Relaxed structures: P-4m2 HgCdTe2(001) [zincblende (100)] on F-43m InSb(100)

2 cells of HgCdTe2(001) on 2 of InSb(100), with [110] along [001]; the film is strained by +0.1% and +0.1% in the plane and −0.2% along its normal. The learned potential PET-MAD placed the film on the substrate, for up to three pairs of terminations. DFT then relaxed up to 6 Å on each side of the interface, with the rest of the substrate held and the rest of the film rigid, and the same atoms of each slab alone.

The interface (8 Cd, 8 Hg, 14 In, 14 Sb and 16 Te atoms), relaxed in r2SCAN+rVV10:
60
Lattice="4.6157 4.6157 0 -4.6157 4.6157 0 0 0 60.48" pbc="T T F"
Sb -0.364 2.307 7.271
In -2.288 6.902 7.296
Sb 0.401 6.923 7.273
In -4.61 4.614 8.968
In 0.002 4.613 8.966
Sb -2.303 4.629 10.625
Sb 2.312 4.602 10.622
In -2.308 2.308 12.238
In 2.308 2.308 12.238
Sb 0 2.308 13.87
Sb 0 6.923 13.87
In 0 0 15.502
In 0 4.616 15.502
Sb -2.308 4.616 17.134
Sb 2.308 4.616 17.134
In -2.308 2.308 18.765
In 2.308 2.308 18.765
Sb 0 2.308 20.397
Sb 0 6.923 20.397
In 0 0 22.029
In 0 4.616 22.029
Sb -2.318 4.62 23.652
Sb 2.317 4.62 23.651
In -2.311 2.312 25.275
In 2.303 2.313 25.276
Sb -0.004 2.354 26.896
Sb -0.003 6.89 26.895
Hg 0.004 0.006 28.268
In -0.002 4.623 28.519
Te 2.333 4.628 30.146
Te -2.334 4.628 30.15
Cd -2.309 2.318 31.776
Cd 2.307 2.322 31.776
Te -0.001 2.316 33.397
Te -0.001 6.941 33.397
Hg 0 0.013 35.027
Hg 0 4.629 35.027
Te -2.308 4.629 36.67
Te 2.308 4.629 36.67
Cd -2.308 2.321 38.299
Cd 2.308 2.321 38.299
Te 0 2.321 39.928
Te 0 6.936 39.928
Hg 0 0.013 41.572
Hg 0 4.629 41.572
Te -2.308 4.629 43.215
Te 2.308 4.629 43.215
Cd -2.308 2.321 44.844
Cd 2.308 2.321 44.844
Te 0 2.321 46.473
Te 0 6.936 46.473
Hg 0 0.013 48.117
Hg 0 4.629 48.117
Te -2.295 4.631 49.761
Te 2.296 4.633 49.76
Cd -2.303 2.325 51.391
Cd 2.314 2.325 51.388
Te 0.005 1.997 53.081
Te 0.003 7.265 53.087
Hg -0.005 4.63 53.201

The strained slab of P-4m2 HgCdTe2(001) [zincblende (100)] alone (8 Cd, 8 Hg and 16 Te atoms), relaxed in r2SCAN+rVV10:
32
Lattice="4.6157 4.6157 0 -4.6157 4.6157 0 0 0 38.4" pbc="T T F"
Hg 0.005 0.017 7.572
Te -1.979 4.634 7.692
Te 1.99 4.634 7.693
Cd -2.301 2.327 9.38
Cd 2.313 2.327 9.379
Te 0.006 2.31 11.021
Te 0.005 6.954 11.021
Hg 0.002 0.016 12.653
Hg 0.002 4.632 12.653
Te -2.306 4.632 14.297
Te 2.31 4.632 14.297
Cd -2.306 2.324 15.926
Cd 2.31 2.324 15.926
Te 0.002 2.324 17.555
Te 0.002 6.94 17.555
Hg 0.002 0.016 19.198
Hg 0.002 4.632 19.198
Te -2.306 4.632 20.841
Te 2.31 4.632 20.841
Cd -2.306 2.324 22.471
Cd 2.31 2.324 22.471
Te 0.002 2.324 24.1
Te 0.002 6.94 24.1
Hg 0.002 0.016 25.743
Hg 0.002 4.632 25.743
Te -2.293 4.635 27.387
Te 2.299 4.637 27.387
Cd -2.301 2.329 29.017
Cd 2.317 2.329 29.015
Te 0.007 2 30.708
Te 0.005 7.268 30.713
Hg -0.003 4.633 30.827

The interface (8 Cd, 8 Hg, 14 In, 14 Sb and 16 Te atoms), relaxed in r2SCAN+rVV10:
60
Lattice="4.6157 4.6157 0 -4.6157 4.6157 0 0 0 61.44" pbc="T T F"
Sb 0.006 2.305 6.678
In 0.005 0.554 8.785
In 0.006 4.045 8.789
Sb -2.301 4.619 10.314
Sb 2.311 4.62 10.316
In -2.288 6.929 11.974
In 2.287 6.929 11.973
Sb 0 2.308 13.596
Sb 0 6.923 13.596
In 0 0 15.228
In 0 4.616 15.228
Sb -2.308 4.616 16.86
Sb 2.308 4.616 16.86
In -2.308 2.308 18.492
In 2.308 2.308 18.492
Sb 0 2.308 20.124
Sb 0 6.923 20.124
In 0 0 21.756
In 0 4.616 21.756
Sb -2.308 4.616 23.387
Sb 2.308 4.616 23.387
In 2.309 2.319 25.02
In 2.308 6.912 25.02
Sb 0.001 2.301 26.665
Sb 0 6.928 26.666
In 0.002 4.614 28.292
In 4.595 4.615 28.318
Hg 2.288 4.611 29.689
Sb -2.301 4.608 30.058
Te 2.371 2.38 31.668
Te 2.37 6.834 31.673
Cd 0.068 2.295 33.319
Cd 0.065 6.908 33.319
Te -4.556 4.602 34.926
Te 0.066 4.602 34.928
Hg -2.244 4.602 36.572
Hg 2.371 4.602 36.572
Te -2.244 2.294 38.216
Te -2.244 6.91 38.216
Cd 0.063 2.294 39.845
Cd 0.063 6.91 39.845
Te -4.552 4.602 41.474
Te 0.063 4.602 41.474
Hg -2.244 4.602 43.117
Hg 2.371 4.602 43.117
Te -2.244 2.294 44.761
Te -2.244 6.91 44.761
Cd 0.063 2.294 46.39
Cd 0.063 6.91 46.39
Te -4.552 4.602 48.019
Te 0.063 4.602 48.019
Hg -2.244 4.602 49.662
Hg 2.371 4.602 49.662
Te -2.241 2.307 51.307
Te -2.24 6.898 51.306
Cd 0.068 2.301 52.934
Cd 0.068 6.914 52.937
Te 0.392 4.605 54.632
Te 4.355 4.607 54.627
Hg -2.243 4.597 54.747
